Relaxed point defects in Ga2Ti5N3 (R-3m)

Each is one defect in a periodic cell, named by the atoms that it adds and removes. Nearby atoms may have rearranged, and its site needn't be the most stable one. Unless it was free, the lattice is the bulk crystal's, which may come from another functional.

One interstitial H atom (Ga14HN21Ti35), relaxed in r2SCAN with the lattice free:
71
Lattice="-7.4843 -2.5926 0 13.4718 -2.5926 0 22.453 -4.3211 15.7337" pbc="T T T"
N 11.983 -3.459 1.137
N 0.003 -3.454 1.221
N 3 -3.461 1.227
N 5.994 -3.465 1.221
N 8.996 -3.457 1.221
N 1.504 -0.864 1.227
N 4.501 -0.867 1.227
Ti 4.499 -4.362 2.387
Ti 1.504 -4.319 2.351
Ti 7.496 -4.324 2.351
Ti 10.52 -4.303 2.387
Ti 13.446 -4.304 2.387
Ti 3.002 -1.73 2.357
Ti 5.993 -1.733 2.351
H 11.983 -3.459 3.396
Ga 9.008 -5.189 4.519
Ga 14.969 -5.17 4.519
Ga 4.488 -2.61 4.519
Ga 7.493 -2.595 4.523
Ga 11.99 -5.312 4.556
Ga 6.1 -5.119 4.556
Ga 10.375 -2.538 4.556
Ti 14.961 -6.906 6.713
Ti 4.497 -4.325 6.684
Ti 7.509 -4.314 6.713
Ti 10.489 -4.324 6.684
Ti 13.479 -4.321 6.684
Ti 16.474 -4.323 6.693
Ti 19.467 -4.342 6.713
N 11.983 -3.459 7.843
N 16.473 -6.051 7.853
N 19.467 -6.059 7.862
N 13.474 -6.048 7.862
N 8.996 -3.455 7.862
N 14.977 -3.458 7.853
N 17.971 -3.46 7.853
Ti 8.993 -5.188 9.011
Ti 11.981 -5.184 9.005
Ti 14.976 -5.184 9.011
Ti 17.969 -5.19 9.011
Ti 20.964 -5.187 9.02
Ti 23.961 -5.187 9.005
Ti 13.478 -2.597 9.005
Ga 17.972 -6.92 11.175
Ga 20.96 -6.92 11.176
Ga 23.961 -6.912 11.175
Ga 13.476 -4.322 11.175
Ga 16.474 -4.323 11.176
Ga 19.466 -4.317 11.176
Ga 22.467 -4.324 11.176
Ti 22.463 -7.782 13.329
Ti 25.454 -7.776 13.333
Ti 14.977 -5.185 13.329
Ti 17.968 -5.188 13.329
Ti 20.964 -5.187 13.335
Ti 23.962 -5.188 13.333
Ti 26.949 -5.19 13.333
N 23.954 -8.641 14.468
N 26.951 -8.644 14.464
N 19.468 -6.052 14.464
N 22.461 -6.051 14.464
N 25.455 -6.051 14.472
N 28.448 -6.057 14.468
N 16.479 -6.049 14.468
Ti 14.982 -6.913 15.7
Ti 17.978 -6.912 15.711
Ti 20.964 -6.921 15.7
Ti 23.952 -6.911 15.711
Ti 26.951 -6.924 15.711
Ti 29.946 -6.916 15.706
Ti 32.935 -6.913 15.7
